Relaxed crystal structures

MgZn4Se5 (P3m1), relaxed in r2SCAN+rVV10:
{"group": "P3m1", "cell": {"a": 4.023, "c": 33.081}, "sites": [["Mg", "1a", 0, 0, 0], ["Mg", "1a", 0, 0, 0.2048], ["Zn", "1a", 0, 0, 0.4057], ["Zn", "1a", 0, 0, 0.6024], ["Zn", "1a", 0, 0, 0.7992], ["Zn", "1b", "1/3", "2/3", 0.1023], ["Zn", "1b", "1/3", "2/3", 0.3073], ["Zn", "1b", "1/3", "2/3", 0.504], ["Zn", "1b", "1/3", "2/3", 0.7008], ["Zn", "1b", "1/3", "2/3", 0.8975], ["Se", "1a", 0, 0, 0.1272], ["Se", "1a", 0, 0, 0.3316], ["Se", "1a", 0, 0, 0.5284], ["Se", "1a", 0, 0, 0.7252], ["Se", "1a", 0, 0, 0.9223], ["Se", "1b", "1/3", "2/3", 0.0285], ["Se", "1b", "1/3", "2/3", 0.2334], ["Se", "1b", "1/3", "2/3", 0.43], ["Se", "1b", "1/3", "2/3", 0.6268], ["Se", "1b", "1/3", "2/3", 0.8235]]}

MgZn4Se5 (I-4), relaxed in r2SCAN+rVV10:
{"group": "I-4", "cell": {"a": 9.007, "c": 5.706}, "sites": [["Mg", "2a", 0, 0, 0], ["Zn", "8g", 0.1973, 0.4001, 0.0009], ["Se", "8g", 0.1036, 0.2053, 0.26], ["Se", "2d", 0, 0.5, 0.75]]}

MgBe2Se3 (Cc), relaxed in r2SCAN+rVV10:
{"group": "Cc", "cell": {"a": 6.607, "b": 11.564, "c": 6.547, "beta": 108.43}, "sites": [["Mg", "4a", 0, 0.0875, 0], ["Be", "4a", 0.0021, 0.4167, 0.994], ["Be", "4a", 0.4963, 0.2431, 0.9932], ["Se", "4a", 0.3551, 0.3987, 0.0964], ["Se", "4a", 0.3594, 0.2317, 0.6268], ["Se", "4a", 0.4049, 0.0803, 0.1299]]}

MgBe2Se3 (Cmc21), relaxed in r2SCAN+rVV10:
{"group": "Cmc2_1", "cell": {"a": 11.504, "b": 6.639, "c": 6.2}, "sites": [["Be", "8b", 0.1714, 0.3392, 0], ["Mg", "4a", 0, 0.1748, 0.4922], ["Se", "8b", 0.1853, 0.35, 0.3622], ["Se", "4a", 0, 0.2025, 0.9046]]}

MgCdSe2 (Pna21), relaxed in r2SCAN+rVV10:
{"group": "Pna2_1", "cell": {"a": 7.374, "b": 8.504, "c": 6.928}, "sites": [["Mg", "4a", 0.0828, 0.1251, 0], ["Cd", "4a", 0.0848, 0.6247, 0.0009], ["Se", "4a", 0.078, 0.1195, 0.3699], ["Se", "4a", 0.088, 0.6307, 0.3835]]}
